Relaxed structures from a DFT study of COH adsorbed on Co(0001)

They can include metastable forms and reference structures, such as a clean host or a free molecule. Learned potentials proposed many of the starting structures, and made any amorphous part.

A slab (CCo64HO, net moment 102.4 μB), relaxed in rev-vdW-DF2 with the first 32 atoms held:
67
Lattice="9.913 0 0 -4.9565 8.5849 0 0 0 22.5" pbc="T T F"
Co 0 1.431 6
Co 2.478 1.431 6
Co 4.957 1.431 6
Co 7.435 1.431 6
Co -1.239 3.577 6
Co 1.239 3.577 6
Co 3.717 3.577 6
Co 6.196 3.577 6
Co -2.478 5.723 6
Co 0 5.723 6
Co 2.478 5.723 6
Co 4.957 5.723 6
Co -3.717 7.87 6
Co -1.239 7.87 6
Co 1.239 7.87 6
Co 3.717 7.87 6
Co 1.239 0.715 8.001
Co 3.717 0.715 8.001
Co 6.196 0.715 8.001
Co 8.674 0.715 8.001
Co 0 2.862 8.001
Co 2.478 2.862 8.001
Co 4.957 2.862 8.001
Co 7.435 2.862 8.001
Co -1.239 5.008 8.001
Co 1.239 5.008 8.001
Co 3.717 5.008 8.001
Co 6.196 5.008 8.001
Co -2.478 7.154 8.001
Co 0 7.154 8.001
Co 2.478 7.154 8.001
Co 4.957 7.154 8.001
Co 0.006 1.433 10.038
Co 2.485 1.427 10.037
Co 4.964 1.434 10.035
Co 7.441 1.428 10.044
Co -1.227 3.569 10.034
Co 1.248 3.575 10.042
Co 3.723 3.575 10.044
Co 6.199 3.568 10.04
Co -2.471 5.718 10.037
Co 0.006 5.72 10.037
Co 2.486 5.718 10.042
Co 4.964 5.72 10.037
Co -3.712 7.867 10.036
Co -1.23 7.866 10.037
Co 1.252 7.863 10.031
Co 3.719 7.866 10.04
Co 1.238 0.713 11.976
Co 3.729 0.713 11.977
Co 6.17 0.692 12.029
Co 8.695 0.705 12.036
Co 0.021 2.869 11.983
Co 2.484 2.853 11.983
Co 4.945 2.866 11.983
Co 7.445 2.887 12.037
Co -1.236 5 11.975
Co 1.239 5.009 11.983
Co 3.728 5.009 11.983
Co 6.203 5 11.976
Co 2.481 7.133 11.981
Co -2.473 7.152 11.974
Co 0.008 7.157 11.976
Co 4.958 7.158 11.975
C 7.393 1.423 13.216
O 7.447 1.451 14.552
H 6.747 0.879 14.933

A slab (CCo64HO, net moment 102.5 μB), relaxed in rev-vdW-DF2 with the first 32 atoms held:
67
Lattice="9.913 0 0 -4.9565 8.5849 0 0 0 22.5" pbc="T T F"
Co 0 1.431 6
Co 2.478 1.431 6
Co 4.957 1.431 6
Co 7.435 1.431 6
Co -1.239 3.577 6
Co 1.239 3.577 6
Co 3.717 3.577 6
Co 6.196 3.577 6
Co -2.478 5.723 6
Co 0 5.723 6
Co 2.478 5.723 6
Co 4.957 5.723 6
Co -3.717 7.87 6
Co -1.239 7.87 6
Co 1.239 7.87 6
Co 3.717 7.87 6
Co 1.239 0.715 8.001
Co 3.717 0.715 8.001
Co 6.196 0.715 8.001
Co 8.674 0.715 8.001
Co 0 2.862 8.001
Co 2.478 2.862 8.001
Co 4.957 2.862 8.001
Co 7.435 2.862 8.001
Co -1.239 5.008 8.001
Co 1.239 5.008 8.001
Co 3.717 5.008 8.001
Co 6.196 5.008 8.001
Co -2.478 7.154 8.001
Co 0 7.154 8.001
Co 2.478 7.154 8.001
Co 4.957 7.154 8.001
Co 0.007 1.427 10.032
Co 2.484 1.427 10.041
Co 4.963 1.424 10.043
Co 7.441 1.429 10.032
Co -1.233 3.573 10.038
Co 1.246 3.571 10.031
Co 3.725 3.568 10.016
Co 6.202 3.572 10.033
Co -2.471 5.72 10.033
Co 0.004 5.718 10.031
Co 2.485 5.722 10.049
Co -3.707 7.866 10.019
Co -1.231 7.866 10.043
Co 1.246 7.865 10.035
Co 4.963 5.721 10.051
Co 3.722 7.864 10.051
Co 1.235 0.709 11.974
Co 3.72 0.714 11.984
Co 6.204 0.709 11.978
Co 8.675 0.729 11.976
Co 0.004 2.861 11.973
Co 2.483 2.871 11.975
Co 4.954 2.871 11.975
Co 7.433 2.863 11.973
Co -1.24 5.008 11.974
Co 1.227 5 11.974
Co 3.704 4.994 12.046
Co 6.205 5.002 11.983
Co 0.012 7.149 11.978
Co -2.487 7.151 11.974
Co 2.49 7.149 12.062
Co 4.957 7.172 12.055
C 3.795 6.379 13.275
O 3.78 6.429 14.607
H 3.387 5.609 14.975
